Relaxed structures from a DFT study of one Mo atom on free-standing graphene with a divacancy whose 4 rim atoms are replaced by O

They can include metastable forms and reference structures, such as a clean host or a free molecule. Learned potentials proposed many of the starting structures, and made any amorphous part.

A slab (C66MoO4), relaxed in r2SCAN+rVV10:
71
Lattice="14.7285 0 0 -7.3642 12.7552 0 0 0 14" pbc="T T F"
O 0.258 2.141 5.779
C 0.827 2.526 6.97
Mo 14.133 0.996 7.104
O 1.976 0.446 7.289
C 2.02 1.835 7.365
C 0.661 3.91 7.442
C -0.6 4.559 7.591
C 12.849 2.4 7.744
C -1.842 3.825 7.715
C 1.854 4.615 7.714
C -4.277 12.453 7.659
C 3.138 2.506 7.755
C 3.093 3.927 7.819
C -0.622 5.986 7.752
C -1.854 6.71 7.828
C 0.597 6.715 7.842
C -5.584 10.277 7.847
C -4.381 11.036 7.776
C 4.297 0.367 7.864
C 4.338 1.786 7.922
C 11.666 4.568 7.88
C -3.079 5.998 7.867
C 1.834 6.025 7.87
C 10.421 6.726 7.927
C -1.866 8.138 7.882
C 0.586 8.13 7.949
C -4.319 8.155 7.895
C -0.643 8.843 7.939
C -3.103 8.868 7.879
C 9.173 8.88 7.916
C -3.126 10.294 7.868
O 7.921 10.97 7.902
C 11.632 1.728 8.049
C 10.431 3.875 8.025
C 4.301 4.62 7.993
C 4.291 6.034 8.037
C 9.198 6.02 8.013
C 3.055 6.731 8.002
C 7.966 6.741 8.044
C 7.95 8.153 8.002
C 6.724 8.867 8.045
C -0.649 10.262 8.006
C 6.722 10.287 8.03
C -1.883 10.98 7.953
C -1.858 12.393 8.001
C 6.728 0.346 8.118
C 6.749 1.767 8.141
C 5.535 2.486 8.067
C 10.408 2.454 8.115
C 5.529 3.909 8.077
C 7.975 3.896 8.137
C 6.748 4.611 8.118
C 9.204 4.6 8.07
C 6.742 6.031 8.091
C 5.516 6.737 8.085
C 3.043 8.144 8.068
C 5.504 8.156 8.09
C 1.811 8.837 8.054
C 4.274 8.852 8.114
C 1.81 10.253 8.133
C 0.575 10.967 8.109
C 5.502 10.965 8.128
C 9.168 0.342 8.209
C 11.57 0.325 8.177
C 9.184 1.756 8.191
C 7.965 2.478 8.174
C 4.271 10.264 8.159
C 3.03 10.951 8.196
C 0.582 12.384 8.163
C 3.026 12.372 8.221
O 5.453 12.376 8.169

A slab (C66MoO4, net moment 4 μB), relaxed in r2SCAN+rVV10:
71
Lattice="14.7285 0 0 -7.3642 12.7552 0 0 0 14" pbc="T T F"
O 1.855 0.407 5.646
O -0.577 1.811 5.646
O 7.939 10.945 5.648
O 5.507 12.349 5.648
C 11.68 0.299 5.653
C 4.271 0.367 5.657
C 6.746 0.354 5.66
C 9.218 0.35 5.659
C 11.744 1.722 5.655
C 1.839 1.788 5.651
C 4.294 1.793 5.657
C 6.76 1.772 5.661
C 9.237 1.761 5.66
C 0.626 2.487 5.651
C 3.065 2.495 5.655
C 5.523 2.483 5.66
C 7.993 2.474 5.661
C 10.483 2.451 5.659
C 12.945 2.489 5.652
C -1.82 3.884 5.656
C 0.627 3.903 5.655
C 3.069 3.908 5.659
C 5.527 3.901 5.661
C 7.989 3.89 5.661
C 10.457 3.875 5.66
C -0.596 4.617 5.657
C 1.848 4.613 5.658
C 4.302 4.609 5.661
C 6.757 4.602 5.661
C 9.218 4.595 5.661
C 11.669 4.596 5.659
C -3.068 6.02 5.66
C -0.613 6.026 5.66
C 1.838 6.031 5.661
C 4.295 6.023 5.661
C 6.749 6.017 5.661
C 9.209 6.014 5.661
C -1.848 6.742 5.661
C 0.613 6.739 5.661
C 3.066 6.732 5.661
C 5.523 6.724 5.661
C 7.974 6.73 5.66
C 10.43 6.735 5.66
C 3.06 8.147 5.661
C 5.514 8.142 5.659
C 7.958 8.139 5.658
C -4.308 8.16 5.659
C -1.856 8.16 5.661
C 0.604 8.154 5.661
C 4.292 8.847 5.659
C -3.096 8.881 5.66
C -0.627 8.865 5.661
C 1.834 8.854 5.661
C 6.735 8.852 5.656
C 9.181 8.872 5.657
C -5.584 10.266 5.653
C -3.121 10.305 5.659
C -0.632 10.282 5.661
C 1.839 10.272 5.66
C 4.297 10.26 5.656
C 6.735 10.268 5.652
C -4.383 11.033 5.655
C -1.875 10.994 5.66
C 0.601 10.983 5.661
C 3.067 10.962 5.658
C 5.523 10.968 5.652
C -1.857 12.405 5.659
C 0.616 12.401 5.66
C 3.09 12.388 5.657
C -4.319 12.456 5.652
Mo 0.002 0.009 8.354

A slab (C66MoO4), relaxed in r2SCAN+rVV10:
71
Lattice="14.7285 0 0 -7.3642 12.7552 0 0 0 14" pbc="T T F"
O 5.823 12.047 5.676
C 5.618 10.902 6.329
C 4.33 10.293 6.625
C 6.771 10.2 6.669
O 7.965 10.902 6.671
C 4.286 0.361 6.84
C 6.732 0.359 6.762
C 9.185 0.373 6.818
C 4.299 1.786 6.808
C 6.717 1.779 6.751
C 9.133 1.794 6.795
C 5.501 2.493 6.768
C 7.92 2.499 6.766
C 10.308 2.546 6.814
C 5.495 3.911 6.802
C 7.937 3.918 6.792
C 10.377 3.944 6.845
C 6.716 4.622 6.812
C 9.159 4.642 6.836
C 5.504 8.146 6.843
C 4.295 8.875 6.789
C -5.566 10.257 6.841
C 1.858 10.293 6.817
C 0.61 10.991 6.837
C 3.097 11.008 6.76
C -1.853 12.398 6.802
C 0.602 12.41 6.787
C 3.094 2.495 6.908
C 12.732 2.517 6.941
C 4.274 4.617 6.872
C 4.273 6.03 6.891
C 6.721 6.032 6.863
C 9.178 6.045 6.898
C 3.048 6.736 6.929
C 5.498 6.735 6.871
C 7.952 6.738 6.897
C 7.961 8.134 6.909
C -4.308 8.164 6.945
C 3.06 8.16 6.873
C 6.743 8.824 6.86
C -3.086 8.875 6.936
C -0.621 8.862 6.939
C 1.837 8.868 6.868
C 9.186 8.865 6.903
C -3.105 10.295 6.898
C -0.621 10.279 6.88
C -4.365 11.021 6.895
C -1.863 10.987 6.863
C -4.29 12.439 6.945
C 3.079 12.437 6.909
Mo 13.609 0.756 6.959
C 11.498 1.853 6.964
C -1.88 3.899 7.046
C 3.056 3.906 6.955
C 11.624 4.628 6.964
C -3.092 6.039 6.993
C 1.821 6.016 7.018
C -1.852 6.732 7.024
C 0.601 6.729 7.045
C 10.411 6.751 6.951
C -1.85 8.154 6.968
C 0.608 8.152 6.953
C 1.82 4.586 7.09
C -0.623 6.001 7.099
O 1.924 0.398 7.156
C 11.58 0.468 7.157
C 1.932 1.777 7.157
C -0.625 4.572 7.199
C 0.614 3.845 7.309
C 0.766 2.412 7.568
O -0.052 1.628 8.324

A slab (C66MoO4), relaxed in r2SCAN+rVV10:
71
Lattice="14.7285 0 0 -7.3642 12.7552 0 0 0 14" pbc="T T F"
O -0.51 1.363 5.578
Mo -0.519 1.095 7.248
C 12.874 2.427 7.981
C 0.735 2.462 8.075
C -1.828 3.847 8.073
C -0.597 4.576 8.102
C 11.649 1.739 8.183
C 0.651 3.878 8.155
C 10.439 3.885 8.238
C 11.674 4.584 8.176
C -3.066 6.011 8.201
C -0.613 5.999 8.184
C -1.842 6.725 8.198
C 10.432 6.736 8.237
C -4.306 8.162 8.24
C -1.853 8.151 8.235
C -3.09 8.877 8.243
C 9.186 8.882 8.246
C -5.569 10.28 8.23
O 7.938 10.969 8.198
O 5.487 12.405 8.194
C 11.586 0.342 8.26
O 1.907 0.438 8.272
C 9.187 0.351 8.338
C 1.938 1.831 8.285
C 9.201 1.765 8.334
C 10.422 2.464 8.267
C 1.855 4.611 8.304
C 9.215 4.608 8.29
C 1.844 6.03 8.313
C 9.209 6.028 8.275
C 0.609 6.724 8.257
C 7.978 6.748 8.304
C 0.6 8.141 8.283
C 3.06 8.157 8.341
C 5.518 8.166 8.333
C 7.963 8.158 8.277
C 1.827 8.85 8.318
C -0.63 8.855 8.268
C 4.291 8.868 8.332
C 6.737 8.872 8.293
C -3.113 10.301 8.266
C -0.636 10.273 8.3
C 1.827 10.267 8.323
C 4.291 10.282 8.301
C 6.739 10.291 8.254
C -4.369 11.039 8.255
C -1.87 10.99 8.3
C 0.592 10.979 8.326
C 3.048 10.965 8.316
C 5.525 10.98 8.257
C -1.846 12.403 8.342
C 0.6 12.395 8.349
C 3.045 12.384 8.311
C -4.286 12.457 8.289
C 4.298 0.374 8.352
C 6.744 0.356 8.367
C 4.34 1.795 8.418
C 6.764 1.777 8.391
C 3.135 2.514 8.414
C 5.549 2.496 8.421
C 7.98 2.486 8.366
C 3.093 3.925 8.394
C 5.541 3.917 8.422
C 7.987 3.903 8.352
C 4.315 4.63 8.417
C 6.762 4.621 8.384
C 4.304 6.042 8.388
C 6.753 6.038 8.356
C 3.068 6.741 8.358
C 5.528 6.746 8.366
